Relaxed structures: amorphous SiO2/HfO2 with an oxide layer of 50% Li and 50% Pr

Each slab has the added oxide between SiO2 below and HfO2 above. Learned potentials melted, quenched and relaxed it. DFT then relaxed only its middle, for up to 12 steps.

A slab (Hf24Li4O104Pr4Si24), relaxed in r2SCAN:
160
Lattice="10.5 0 0 0 10.5 0 0 0 29" pbc="T T F"
O 8.751 1.072 5.499
O 0.899 1.515 5.616
O 9.747 3.645 5.707
O 7.981 8.925 5.777
O 6.188 0.344 5.977
O 3.649 1.097 6.031
O 9.071 6.394 5.983
Si 9.928 2.061 6.087
Si 7.746 10.481 6.216
O 7.373 4.471 6.356
Si 8.949 4.845 6.488
Si 2.13 1.106 6.614
Si 8.864 7.868 6.658
O 10.311 8.581 6.737
Si 5.07 1.144 6.829
O 5.533 2.681 6.996
O 1.906 10.106 7.191
Si 6.373 3.944 7.506
O 9.815 1.931 7.716
O 2.064 2.247 7.748
O 8.029 0.079 7.822
O 5.334 5.141 7.847
Si 0.784 9.171 7.874
O 9.45 4.824 8.045
O 8.181 7.773 8.143
O 4.922 0.519 8.329
O 1.421 7.861 8.56
Si 9.256 0.728 8.655
O 7.304 3.575 8.8
O 10.433 10.126 8.886
O 3.167 4.187 8.996
Si 4.35 5.271 9.116
Si 2.384 2.801 9.211
O 3.718 6.763 9.195
Si 8.485 4.564 9.322
Si 7.869 7.451 9.692
O 7.686 5.87 9.783
Si 2.159 7.065 9.778
Si 4.648 0.881 9.867
O 1.175 5.73 9.963
O 3.301 1.782 10.058
O 8.957 1.205 10.161
O 1.155 3.091 10.195
O 5.17 4.855 10.432
O 6.507 7.999 10.428
O 5.923 1.667 10.485
O 9.435 4.206 10.559
O 9.129 7.915 10.623
Si 0.525 4.51 10.796
O 4.322 10.103 10.772
O 2.25 7.754 11.201
Si 9.232 1.033 11.758
Li 1.787 2.443 11.933
Si 5.369 4.773 12.016
Si 6.242 7.776 12.048
Si 6.318 1.869 12.053
Si 9.116 8.419 12.168
O 9.662 9.966 12.159
O 7.802 1.361 12.42
O 10.448 1.848 12.421
O 6.269 3.461 12.382
O 0.842 4.574 12.356
Si 4.348 10.1 12.402
O 6.013 6.211 12.456
O 3.926 4.545 12.702
O 7.602 8.361 12.717
O 5.022 8.631 12.684
Li 0.946 0.089 12.865
O 5.319 0.866 12.875
O 2.921 10.326 13.103
O 10.026 7.49 13.157
Pr 2.05 6.932 13.35
O 2.19 2.715 13.721
Hf 0.172 3.363 14.112
Si 3.309 3.849 14.111
O 9.686 5.099 14.408
O 2.53 5.14 14.694
Si 9.676 6.689 14.662
O 0.669 10.47 14.708
O 2.992 8.305 14.878
O 9.131 2.233 14.971
O 4.45 3.27 15.06
O 8.299 7.245 15.211
Hf 2.675 10.209 15.241
Li 6.146 0.44 15.524
O 0.503 7.101 15.502
Hf 9.501 0.358 15.614
O 7.75 9.93 15.643
O 4.512 10.294 15.838
O 0.866 3.434 15.972
Li 1.427 5.41 16.1
Pr 4.247 8.087 16.868
Hf 8.031 8.313 16.9
O 9.855 9.385 17.113
Pr 8.062 2.972 17.205
O 2.227 9.325 17.18
O 2.403 1.296 17.273
Pr 4.24 2.806 17.285
O 9.735 1.342 17.414
O 6.234 1.567 17.354
O 2.382 6.626 17.38
O 6.355 7.295 17.407
O 9.457 6.945 17.62
Hf 0.784 7.931 17.677
Hf 0.903 2.681 17.808
O 4.649 4.908 18.179
O 9.954 3.955 18.324
O 2.332 3.803 18.548
O 7.523 4.713 18.515
O 7.706 9.635 18.597
O 4.461 9.671 18.684
Hf 2.604 0.061 18.933
Hf 6.09 0.416 19.022
Hf 2.819 5.633 19.042
Hf 6.109 6.053 18.997
Hf 9.549 0.077 19.052
Hf 9.344 5.654 19.107
O 0.795 9.38 19.24
O 0.831 6.58 19.425
O 0.821 1.454 19.503
O 7.924 1.54 19.509
O 4.318 1.567 19.485
O 4.303 6.972 19.556
O 7.846 6.953 19.65
O 2.584 0.385 21.163
O 6.088 0.384 21.163
O 9.583 0.39 21.165
O 2.582 5.633 21.167
O 6.083 5.634 21.165
O 9.59 5.641 21.17
O 2.585 2.911 21.36
O 6.087 2.91 21.359
O 9.585 2.918 21.356
O 2.585 8.16 21.362
O 6.087 8.16 21.36
O 9.587 8.166 21.359
Hf 0.833 1.8 21.645
Hf 4.335 1.798 21.647
Hf 7.837 1.798 21.649
Hf 7.837 7.049 21.649
Hf 0.835 7.048 21.654
Hf 4.335 7.047 21.651
Hf 6.086 4.382 22.749
Hf 2.586 9.634 22.747
Hf 6.087 9.633 22.748
Hf 9.586 9.636 22.749
Hf 2.585 4.382 22.751
Hf 9.586 4.384 22.751
O 0.834 0.428 23.118
O 4.335 0.426 23.12
O 7.834 0.427 23.124
O 0.836 5.677 23.13
O 4.334 5.675 23.123
O 7.833 5.676 23.121
O 0.834 3.234 23.174
O 4.336 3.234 23.173
O 7.838 3.235 23.177
O 0.836 8.488 23.177
O 4.336 8.485 23.174
O 7.837 8.485 23.176

A slab (Hf24Li4O104Pr4Si24), relaxed in r2SCAN:
160
Lattice="10.5 0 0 0 10.5 0 0 0 29" pbc="T T F"
O 8.5 3.417 5.141
O 6.526 1.433 5.66
Si 7.221 2.867 6.061
O 3.839 0.305 6.229
O 5.876 3.805 6.274
Si 9.366 3.855 6.531
Si 5.399 0.698 6.626
O 9.153 5.465 6.683
O 0.466 3.497 6.751
O 6.089 9.77 6.894
O 1.533 9.385 7.081
Si 2.679 0.043 7.377
O 8.234 2.994 7.413
O 3.312 3.668 7.374
O 7.688 7.738 7.471
O 1.906 1.447 7.609
Si 4.943 3.433 7.585
Si 1.785 3.06 7.676
O 5.182 1.82 7.816
Si 8.811 6.591 7.804
O 10.291 7.312 7.996
Si 6.584 8.789 8.061
Si 1.046 8.331 8.259
O 2.461 7.602 8.703
O 5.242 8.067 8.684
O 3.459 9.999 8.723
O 5.672 4.279 8.764
O 8.081 5.749 9.002
O 7.314 9.8 9.11
O 1.367 3.552 9.172
Si 3.756 8.474 9.255
O 0.505 9.265 9.473
Si 6.859 4.934 9.681
O 7.697 1.488 10.027
O 9.913 2.773 10.327
Si 0.497 3.937 10.432
O 10.239 5.374 10.405
Si 6.871 0.182 10.47
O 7.63 3.961 10.717
O 5.391 0.857 10.839
O 6.091 5.877 10.77
O 3.747 8.064 10.841
Si 8.432 2.593 10.861
Si 0.201 9.31 11.059
O 9.958 0.205 11.253
O 9.766 7.949 11.359
O 1.509 6.685 11.511
Si 10.417 6.425 11.631
O 3.094 1.962 11.66
O 5.279 3.421 11.819
O 1.344 3.92 11.795
O 7.341 9.867 11.752
Si 3.05 6.978 11.866
Si 4.697 1.858 11.972
O 3.883 5.622 12.011
Si 5.39 5.018 12.062
O 1.435 9.34 12.149
O 8.638 2.158 12.441
Pr 7.409 7.68 12.583
Si 9.882 1.026 12.658
Si 2.027 2.712 12.654
O 0.792 1.702 12.985
O 9.594 5.974 12.95
O 6.336 5.542 13.258
O 2.935 7.565 13.373
O 4.94 1.356 13.468
Si 1.962 8.869 13.636
O 5.734 9.035 13.616
Li 7.936 4.472 13.701
O 9.391 0.087 13.811
O 2.67 3.157 14.03
Pr 7.123 0.586 14.237
O 3.155 9.778 14.333
O 0.763 8.563 14.628
Si 4.633 9.11 14.761
O 6.915 2.828 14.931
O 7.856 7.509 14.85
Pr 10.153 6.665 15.269
Li 10.196 10.207 15.431
O 4.7 7.663 15.546
Pr 3.31 1.629 15.557
Li 3.323 6.239 15.714
O 8.049 5.038 15.925
O 1.536 5.563 15.925
O 5.072 10.263 15.871
Si 6.805 3.923 16.05
O 5.458 4.932 16.053
Hf 6.495 6.869 16.075
O 8.224 10.257 16.097
O 1.464 0.536 16.347
O 3.177 3.523 17.644
O 6.819 3.483 17.638
O 9.95 6.327 17.621
O 6.624 8.394 17.569
O 10.343 3.772 17.808
Hf 1.568 4.981 17.771
O 3.458 6.062 17.768
O 3.178 8.821 17.838
O 10.321 9.033 17.837
O 6.755 5.971 17.962
Hf 5.08 9.907 17.964
Hf 8.321 10.088 17.979
O 3.733 0.89 18.121
Hf 1.578 10.113 18.055
Hf 4.976 4.788 18.24
Hf 8.582 4.869 18.215
O 9.362 1.101 18.524
O 6.584 0.492 18.55
O 1.444 6.371 19.275
Hf 3.232 7.441 19.341
Hf 10.234 7.574 19.303
O 1.456 1.149 19.357
Li 6.888 2.253 19.421
Hf 3.145 2.37 19.365
Hf 10.336 2.486 19.39
Hf 6.761 7.391 19.46
O 4.883 3.449 19.748
O 5.004 6.253 19.696
O 8.539 6.29 19.681
O 8.417 8.817 19.741
O 8.603 3.58 19.8
O 1.598 3.68 19.797
O 5.03 8.827 19.755
O 1.51 8.807 19.852
O 3.257 2.409 21.486
O 6.754 2.413 21.489
O 10.26 2.416 21.485
O 3.259 7.66 21.477
O 6.758 7.664 21.482
O 10.258 7.666 21.485
O 3.258 4.934 21.673
O 6.76 4.939 21.676
O 10.257 4.943 21.683
O 3.26 10.187 21.68
O 6.761 10.192 21.674
O 10.26 10.192 21.672
Hf 1.505 3.824 21.968
Hf 5.008 3.82 21.967
Hf 8.509 3.826 21.97
Hf 1.509 9.074 21.964
Hf 5.01 9.074 21.964
Hf 8.51 9.075 21.964
Hf 3.259 1.158 23.07
Hf 6.76 1.157 23.07
Hf 10.26 1.159 23.066
Hf 3.26 6.408 23.061
Hf 6.76 6.41 23.065
Hf 10.259 6.413 23.07
O 1.505 2.451 23.442
O 5.005 2.453 23.446
O 8.511 2.451 23.44
O 1.511 7.703 23.436
O 5.008 7.702 23.435
O 8.508 7.705 23.438
O 1.508 0.009 23.493
O 5.012 0.011 23.491
O 8.51 0.009 23.492
O 1.511 5.262 23.494
O 5.009 5.261 23.488
O 8.507 5.263 23.499

A slab (Hf24Li4O104Pr4Si24), relaxed in r2SCAN:
160
Lattice="10.5 0 0 0 10.5 0 0 0 28" pbc="T T F"
O 8.848 3.365 5.247
O 1.021 2.878 5.267
O 9.662 0.844 5.398
O 3.728 3.622 5.433
O 8.934 8.699 5.395
O 1.872 5.429 5.454
O 8.555 5.945 5.477
O 5.6 1.878 5.735
O 6.349 4.383 5.729
Si 10.038 2.383 5.787
Si 2.183 3.877 5.863
Si 7.954 4.515 5.993
O 3.03 7.819 6.081
Si 8.817 10.15 6.129
Si 5.149 3.364 6.181
Si 9.135 7.288 6.196
O 4.617 9.996 6.25
O 7.244 10.468 6.246
Si 1.817 6.752 6.409
O 0.26 7.228 6.374
Si 5.798 0.552 6.626
Si 4.233 8.568 6.916
O 5.679 7.827 7.111
O 10.024 2.492 7.415
O 2.139 3.711 7.483
O 8.171 4.303 7.609
O 8.223 7.359 7.555
O 9.385 9.998 7.631
O 4.959 3.397 7.809
O 2.187 6.271 7.921
O 5.723 0.973 8.208
Si 6.803 7.678 8.28
Si 9.48 3.697 8.357
O 3.749 8.803 8.43
O 1.15 9.013 8.428
O 0.044 4.913 8.459
Si 1.66 4.864 8.516
O 2.996 0.696 8.898
Si 10.202 9.527 8.912
O 6.89 9.109 8.981
Si 2.52 9.598 9.051
Si 4.563 1.028 9.337
Si 5.119 3.826 9.423
O 6.447 6.594 9.398
O 10.424 0.516 9.745
O 9.354 2.901 9.814
O 7.732 0.855 9.892
O 1.874 4.098 9.945
O 6.594 4.145 9.988
O 9.651 8.52 9.989
Li 1.711 1.937 10.064
O 4.544 2.445 10.076
O 4.17 4.974 10.104
Si 6.778 10.102 10.219
Si 9.172 1.38 10.43
O 8.818 5.676 10.363
O 5.15 10.444 10.379
Si 7.246 5.605 10.452
O 2.471 9.38 10.607
Si 2.852 4.795 11.097
O 2.138 6.128 11.546
Pr 10.403 6.934 11.514
Li 5.058 8.832 11.663
O 6.973 9.483 11.669
O 9.111 1.141 12.05
O 6.808 6.031 11.985
O 2.312 1.147 12.129
Si 2.413 9.991 12.096
O 3.018 3.682 12.255
O 0.978 9.322 12.531
O 3.726 9.405 12.798
O 8.584 7.877 12.906
Si 2.889 2.349 13.219
O 9.142 5.405 13.198
Si 7.852 6.426 13.211
Hf 8.341 9.926 13.156
O 4.332 1.85 13.717
Li 6.137 2.176 13.871
Si 0.722 9.049 14.145
O 0.777 7.446 14.298
O 1.808 2.658 14.397
Pr 9.659 3.518 14.352
O 6.97 10.326 14.448
O 9.841 9.794 14.478
O 7.042 6.471 14.585
O 7.574 2.901 14.711
Pr 4.522 10.237 14.767
O 1.953 9.821 14.873
Pr 1.94 6.299 15.937
O 0.557 4.348 16.146
O 5.588 8.7 16.236
O 5.904 1.224 16.41
O 8.548 4.697 16.436
O 3.32 1.143 16.514
O 3.277 4.478 16.456
O 5.971 4.615 16.481
O 8.464 1.196 16.606
Hf 7.173 6.274 16.551
O 8.209 8.182 16.562
O 0.716 1.187 16.664
Hf 1.974 2.89 16.703
Hf 7.148 2.928 16.7
O 2.969 8.28 16.711
Hf 7.163 10.016 16.739
Hf 1.98 10.109 16.891
O 0.385 6.589 17.72
Hf 4.559 4.713 18.004
Hf 9.897 4.705 17.965
O 5.698 6.57 17.96
Hf 4.588 8.264 17.993
O 0.518 9.372 17.973
Hf 4.664 1.263 18.111
Hf 9.777 1.296 18.068
Hf 9.479 8.1 18.085
O 0.533 3.038 18.272
O 5.737 2.958 18.31
O 5.812 10.003 18.335
O 8.498 2.978 18.439
O 3.195 2.885 18.483
O 8.42 6.326 18.487
O 3.21 6.441 18.549
Li 1.753 7.728 18.486
O 8.508 9.964 18.493
O 3.218 10.007 18.567
O 4.399 1.183 20.189
O 9.646 1.18 20.169
O 4.397 4.682 20.188
O 9.647 4.675 20.173
O 4.399 8.177 20.187
O 9.647 8.181 20.171
O 1.871 1.179 20.376
O 7.118 1.176 20.373
O 1.872 4.676 20.378
O 7.117 4.678 20.366
O 1.873 8.181 20.378
O 7.119 8.176 20.363
Hf 8.235 9.927 20.65
Hf 2.989 2.927 20.674
Hf 8.236 2.928 20.651
Hf 2.99 6.429 20.671
Hf 8.237 6.427 20.651
Hf 2.987 9.93 20.67
Hf 0.394 1.177 21.759
Hf 5.654 1.175 21.77
Hf 0.399 4.674 21.761
Hf 5.654 4.677 21.767
Hf 0.398 8.178 21.758
Hf 5.656 8.174 21.766
O 4.36 2.931 22.148
O 9.604 2.927 22.126
O 4.358 6.429 22.147
O 9.605 6.428 22.125
O 4.358 9.93 22.142
O 9.602 9.933 22.124
O 1.546 2.925 22.195
O 6.802 2.928 22.184
O 1.545 6.427 22.188
O 6.803 6.427 22.182
O 1.544 9.928 22.191
O 6.802 9.921 22.184

A slab (Hf24Li4O104Pr4Si24), relaxed in r2SCAN:
160
Lattice="10.5 0 0 0 10.5 0 0 0 28" pbc="T T F"
O 0.058 4.29 5.115
O 0.013 8.662 5.107
O 9.067 2.102 5.223
O 8.322 10.027 5.186
O 1.52 6.485 5.357
O 8.272 7.332 5.38
O 2.578 8.879 5.446
O 6.614 1.457 5.504
O 2.605 4.09 5.48
O 8.034 4.657 5.577
Si 9.26 3.594 5.784
Si 1.286 8.006 5.835
Si 9.034 8.709 5.756
Si 8.101 0.973 5.859
Si 1.323 4.971 5.854
O 4.821 10.1 5.87
O 4.25 2.17 5.964
O 4.728 7.453 6.001
O 4.949 4.838 6.302
Si 3.943 8.838 6.297
Si 5.319 1.043 6.36
Si 3.852 3.66 6.392
Si 8.076 6.075 6.384
Si 5.199 6.271 7.007
O 6.773 6.34 7.268
O 9.481 3.463 7.401
O 1.049 8.034 7.448
O 9.126 8.83 7.381
O 8.233 0.871 7.482
O 1.112 4.947 7.482
O 9.29 6.03 7.465
O 3.565 8.89 7.876
O 5.707 0.946 7.95
O 3.523 3.583 7.952
Si 10.117 4.784 8.105
Si 10.39 8.672 8.383
O 4.507 6.543 8.454
Si 7.152 0.854 8.701
O 1.491 1.993 8.729
O 0.282 10.19 8.986
Si 3.562 7.741 9.058
Si 2.661 3.047 9.186
O 7.492 9.899 9.439
O 10.164 4.753 9.7
O 2.186 7.198 9.662
O 9.679 8.051 9.733
Si 0.719 1.031 9.771
O 7.221 1.994 9.786
O 3.707 2.138 10.125
O 2.264 4.211 10.21
O 4.405 8.366 10.286
Si 8.219 8.734 10.332
O 10.159 2.08 10.455
O 7.347 7.513 10.834
Si 9.915 3.646 10.911
O 1.73 0.634 11.014
O 8.343 3.79 11.189
Si 7.293 2.57 11.302
Si 3.226 1.21 11.375
Pr 1.004 6.571 11.508
O 4.213 0.002 11.705
Pr 4.057 4.348 11.657
Si 3.961 8.887 11.744
O 8.739 9.477 11.719
O 5.91 3.122 11.788
O 2.393 8.59 12.149
O 0.178 4.272 12.18
O 7.998 1.496 12.308
O 3.166 2.191 12.668
Si 8.534 0.091 12.889
O 4.858 8.13 12.861
Li 1.25 10.045 12.966
O 2.708 5.785 13.108
Pr 7.096 7.404 13.098
Li 3.116 7.55 13.425
O 9.953 0.173 13.642
O 7.719 5.106 13.664
O 10.129 7.032 13.67
O 4.597 4.115 13.938
O 7.376 10.046 13.906
Pr 9.86 4.397 14.432
Hf 3.898 2.233 14.578
O 6.018 2.269 14.749
O 1.956 0.01 14.84
O 4.597 0.326 14.77
Hf 6.487 4.27 14.926
Hf 3.458 5.476 14.991
O 5.63 6.242 15.106
O 2.426 3.625 15.23
Si 9.747 7.46 15.201
O 2.963 7.579 15.203
O 8.131 7.705 15.239
O 0.128 2.395 15.351
Hf 6.569 0.452 15.53
Hf 0.045 0.4 15.642
Hf 3.402 9.452 15.688
O 0.064 8.668 15.97
O 8.01 3.752 16.087
O 10.255 6.155 16.136
O 8.517 0.741 16.381
O 5.723 9.267 16.402
O 4.966 4.186 16.592
Hf 6.428 7.401 16.609
O 3.677 1.964 16.802
O 2.546 5.639 16.807
Hf 1.438 2.864 16.986
Hf 1.522 7.334 17.249
O 0.949 1.012 17.35
O 6.302 1.787 17.345
O 2.609 8.997 17.418
Si 4.972 2.733 17.452
Hf 8.408 2.419 17.727
O 10.103 3.663 17.709
O 7.95 6.918 17.729
O 5.002 6.827 17.82
Hf 3.907 5.268 18.41
Hf 9.261 5.546 18.377
O 2.261 3.815 18.644
O 0.089 7.164 18.628
Li 9.08 8.321 18.609
Li 3.936 8.38 18.735
O 4.88 3.424 18.899
O 7.689 4.015 18.858
O 2.613 6.746 19.084
O 8.258 1.37 19.573
O 0.446 1.827 19.992
O 3.379 9.631 19.995
O 0.088 5.071 20.064
O 8.4 6.192 20.145
O 8.572 9.023 20.201
O 4.983 5.406 20.261
O 5.887 8.78 20.342
Hf 1.776 0.23 20.542
Hf 1.49 3.575 20.507
Hf 6.475 3.888 20.528
Hf 6.917 0.126 20.61
O 5.78 1.966 20.682
Hf 1.382 6.837 20.764
O 0.924 8.806 20.878
O 2.803 2.126 21.034
Hf 7.054 7.309 21.289
Hf 9.474 1.811 21.452
O 2.418 5.032 21.513
O 8.108 3.306 21.574
Hf 9.263 5.119 21.67
Hf 4.262 8.946 21.745
Hf 9.647 9.089 21.911
O 6.985 5.382 21.976
O 2.966 7.359 21.971
O 8.297 0.267 22.118
O 0.295 0.361 22.063
Hf 4.389 1.716 22.115
O 0.07 3.499 22.095
Hf 4.273 5.619 22.076
O 5.581 0.027 22.236
O 10.346 6.779 22.155
O 3.067 0.008 22.275
O 5.351 7.332 22.509
O 4.72 3.666 22.59
O 8.113 8.067 22.682

A slab (Hf24Li4O104Pr4Si24), relaxed in r2SCAN:
160
Lattice="10.5 0 0 0 10.5 0 0 0 28" pbc="T T F"
O 4.976 3.59 5.042
O 7.311 4.863 5.094
O 5.118 6.359 5.103
O 5.819 0.955 5.244
O 6.064 8.851 5.155
O 8.697 2.614 5.348
O 8.28 0.032 5.375
O 0.345 1.408 5.421
O 3.318 1.573 5.521
Si 5.746 4.946 5.559
Si 4.845 2.131 5.794
Si 5.002 7.804 5.832
O 3.46 8.271 5.758
Si 6.719 10.214 5.779
Si 9.296 1.217 5.925
Si 8.514 4.124 5.906
O 9.864 5.05 5.852
Si 1.825 1.175 6.099
O 1.703 10.051 6.104
O 1.164 7.209 6.31
Si 2.095 8.552 6.584
Si 0.31 5.913 6.884
O 5.679 4.941 7.191
O 5.481 2.404 7.304
O 1.847 2.175 7.387
O 7.958 3.794 7.403
O 5.318 7.782 7.432
O 6.62 9.999 7.417
O 9.252 0.925 7.554
O 1.253 4.799 7.616
Si 6.4 3.652 7.875
O 9.771 6.56 7.909
O 2.117 8.838 8.183
Si 1.799 3.466 8.365
Si 5.643 9.071 8.366
O 8.858 8.914 8.583
O 4.357 10.012 8.684
Li 4.572 1.359 8.847
Si 9.072 0.029 8.91
O 3.326 3.793 8.896
Si 9.44 7.526 9.139
O 6.377 3.61 9.476
Si 1.916 8.175 9.624
O 7.95 0.75 9.841
O 1.254 3.063 9.844
O 6.342 8.574 9.751
O 10.376 0.038 9.9
O 0.366 7.691 9.9
Li 3.748 5.488 10.119
O 8.45 6.82 10.158
O 2.764 7.003 10.253
Si 2.945 3.091 10.43
O 8.939 4.035 10.395
O 3.704 1.728 10.516
Li 3.812 10.357 10.514
Si 7.413 3.857 10.745
O 2.072 9.462 10.675
Si 0.692 10.213 11.245
Si 6.066 8.854 11.338
Si 7.614 0.961 11.436
O 2.878 4.325 11.418
Pr 0.341 4.848 11.456
O 6.856 5.225 11.504
O 7.175 2.527 11.722
Si 7.912 6.488 11.67
O 4.553 8.65 11.732
O 6.406 10.409 11.71
O 1.255 1.012 11.993
O 7.138 7.877 12.164
O 0.302 9.157 12.418
O 8.775 0.625 12.495
O 9.133 6.147 12.623
Pr 2.585 7.981 12.651
O 10.312 3.063 12.842
Si 0.884 1.938 13.252
O 1.407 6.031 13.304
O 2.239 2.665 13.652
Pr 9.174 9.454 14.071
O 0.147 1.113 14.523
Pr 8.759 2.657 14.535
O 3.607 8.818 14.515
O 4.842 0.943 14.71
Si 0.66 6.004 14.735
O 0.104 7.565 15.046
Hf 3.521 2.585 15.088
O 4.712 4.16 15.116
O 10.245 4.677 15.115
O 7.675 0.523 15.173
Si 3.887 10.17 15.273
Li 3.705 5.797 15.379
O 2.564 0.612 15.492
O 1.805 5.808 15.946
Hf 6.26 1.031 16.411
O 7.167 2.879 16.436
O 1.981 2.816 16.513
Hf 0.947 0.827 16.742
O 9.83 9.786 16.726
O 4.684 9.992 16.726
O 9.9 2.571 16.814
O 4.72 6.063 16.913
O 4.624 2.461 16.996
Hf 5.641 4.309 17.022
Hf 0.573 4.405 17.077
Hf 0.509 7.946 17.097
O 9.866 6.178 17.198
O 1.838 9.501 17.21
O 7.522 8.063 18.035
O 7.323 0.793 18.1
O 7.344 4.743 18.115
O 1.845 7.168 18.274
Hf 8.586 2.655 18.354
O 2.166 4.462 18.406
Hf 8.609 9.732 18.435
O 2.029 1.067 18.455
Hf 3.205 2.675 18.482
Hf 3.494 6.192 18.486
Hf 8.428 6.375 18.498
Hf 3.472 9.805 18.458
O 9.745 1.005 18.924
O 9.853 4.228 18.872
O 4.681 4.318 18.889
O 9.907 8.113 18.923
O 4.517 0.94 19.011
O 4.38 8.034 18.967
O 3.396 2.707 20.577
O 8.647 2.703 20.576
O 3.398 6.2 20.572
O 8.645 6.205 20.572
O 3.396 9.716 20.569
O 8.644 9.715 20.568
O 0.671 2.705 20.775
O 5.921 2.702 20.766
O 0.668 6.202 20.769
O 5.92 6.198 20.772
O 0.669 9.707 20.765
O 5.918 9.702 20.769
Hf 4.802 0.952 21.058
Hf 10.053 0.955 21.06
Hf 4.803 4.449 21.063
Hf 10.055 4.452 21.063
Hf 4.808 7.95 21.059
Hf 10.056 7.955 21.056
Hf 2.139 2.704 22.163
Hf 7.386 2.7 22.158
Hf 2.141 6.202 22.154
Hf 7.391 6.199 22.157
Hf 2.14 9.707 22.153
Hf 7.391 9.704 22.154
O 3.429 0.955 22.531
O 8.678 0.952 22.533
O 3.431 4.454 22.535
O 8.678 4.454 22.531
O 3.432 7.956 22.524
O 8.683 7.956 22.525
O 0.987 0.952 22.587
O 6.235 0.952 22.583
O 6.238 4.448 22.588
O 0.99 4.456 22.589
O 0.994 7.955 22.577
O 6.244 7.95 22.584

A slab (Hf24Li4O104Pr4Si24), relaxed in r2SCAN:
160
Lattice="10.5 0 0 0 10.5 0 0 0 29" pbc="T T F"
O 4.485 0.013 5.021
O 4.401 7.62 5.083
O 4.502 2.638 5.567
Si 3.951 9.093 5.619
O 2.312 8.982 5.661
O 3.802 5.15 5.763
Si 5.057 1.201 6.018
O 6.688 1.162 6.182
O 2.048 3.235 6.395
Si 3.596 3.694 6.411
Si 4.222 6.594 6.364
O 0.42 6.954 6.797
Si 1.615 8.083 6.87
O 10.227 4.294 7.02
O 8.996 0.065 7.069
O 5.656 6.439 7.106
O 4.698 9.013 7.083
O 8.428 6.353 7.296
O 2.917 7.122 7.279
Si 7.608 0.792 7.499
O 4.47 0.941 7.535
Si 0.862 3.185 7.495
Si 9.959 5.845 7.536
O 0.477 1.61 7.678
O 0.916 9.347 7.671
Si 10.395 0.1 7.932
O 4.059 3.789 7.959
Si 6.963 6.134 7.998
Si 5.059 10.08 8.231
O 6.933 4.547 8.289
O 8.03 2.126 8.37
O 6.671 10.283 8.397
O 1.39 3.783 8.922
Si 7.094 3.203 9.112
O 10.209 5.811 9.126
O 5.745 2.319 9.164
O 6.777 7.061 9.302
O 10.016 0.052 9.521
Si 4.412 3.178 9.486
O 4.211 9.668 9.507
Si 0.842 4.96 9.927
O 3.389 2.209 10.319
O 1.968 6.02 10.384
O 0.741 8.363 10.421
O 8.498 8.681 10.374
Li 9.079 1.716 10.5
O 7.632 3.477 10.606
Si 9.96 9.328 10.638
O 5.081 4.145 10.672
Si 7.211 7.766 10.694
Si 4.323 9.18 11.024
O 0.11 4.319 11.187
O 5.816 8.559 11.247
Si 1.689 7.35 11.323
O 3.255 8.015 11.419
Si 3.121 1.425 11.731
Si 6.314 3.501 11.703
O 1.587 1.001 11.766
O 4.035 0.026 11.901
O 7.488 6.739 11.855
O 9.897 1.992 12.137
O 9.929 10.003 12.074
O 6.29 2.018 12.266
Si 10.441 3.473 12.553
O 1.073 7.088 12.743
Si 0.372 0.596 12.884
O 6.54 4.502 12.931
Pr 5.124 6.397 12.943
O 3.52 2.178 13.139
O 3.456 4.861 13.081
O 1.306 3.329 13.358
O 9.365 4.097 13.544
Si 2.835 3.616 13.821
Pr 8.749 6.336 13.784
O 1.43 10.045 13.82
Li 2.135 8.139 13.915
Pr 7.862 2.223 14.14
O 10.058 1.018 14.322
O 6.74 0.068 14.384
O 9.277 8.511 14.444
Pr 4.449 0.211 14.483
O 6.746 7.354 14.498
O 4.025 8.268 14.514
O 5.09 5.525 15.19
Hf 7.479 9.019 15.283
O 5.679 2.65 15.394
O 2.861 3.542 15.428
Hf 0.155 9.745 15.41
O 7.569 4.539 15.502
Si 5.959 4.269 15.69
Li 0.192 2.183 15.969
Hf 4.631 7.306 16.19
O 0.872 8.273 16.497
O 8.638 2.283 16.561
O 8.876 9.819 16.588
O 4.071 0.498 16.696
O 6.025 8.877 16.691
O 0.999 0.558 16.799
O 0.364 3.994 16.792
O 2.982 6.174 16.846
O 9.131 6.469 16.882
Hf 8.93 4.457 17.076
Hf 2.281 4.203 17.312
O 5.609 4.165 17.267
Hf 5.088 2.1 17.476
O 3.601 8.653 17.66
O 3.211 2.496 17.92
Hf 8.546 0.811 17.987
Hf 10.102 7.875 17.999
Hf 2.446 10.489 18.038
O 5.498 6.896 18.09
O 6.534 0.65 18.169
O 7.86 4.684 18.741
Hf 2.693 7.122 18.683
Hf 5.518 9.183 18.712
O 0.791 6.288 18.792
O 3.726 5.139 19.028
O 9.524 9.819 19.001
Hf 5.877 5.257 19.082
O 1.388 8.756 19.058
O 9.332 2.221 19.193
O 1.493 3.743 19.313
O 5.419 3.002 19.352
O 4.117 0.073 19.642
O 1.626 0.805 19.697
O 6.794 8.47 19.934
Li 8.468 3.567 20.02
O 9.427 7.485 20.02
Hf 0.476 2.341 20.344
O 3.776 7.698 20.282
Hf 3.101 4.091 20.632
Hf 0.116 5.963 20.84
Hf 10.474 9.386 20.804
O 6.503 5.988 20.889
O 6.666 0.284 21.014
Hf 5.926 2.162 21.016
O 2.121 5.654 21.159
Hf 3.025 0.563 21.394
O 10.214 3.988 21.44
O 10.173 0.82 21.537
Hf 7.887 7.606 21.475
O 2.272 2.491 21.566
O 7.694 2.695 21.732
O 4.906 4.115 21.668
O 1.739 9.618 21.698
O 0.653 7.529 21.945
Hf 2.744 7.687 21.949
O 8.829 9.285 22.093
O 4.741 1.306 22.218
O 8.95 6.028 22.181
O 3.861 9.419 22.649
Hf 5.78 9.87 22.631
Hf 8.463 0.944 22.652
Hf 5.548 5.828 22.691
O 6.346 7.899 22.802
Hf 8.587 4.071 22.866
O 3.794 6.559 23.193
O 6.933 4.829 23.665
O 7.02 0.252 23.822
O 9.185 2.415 23.771
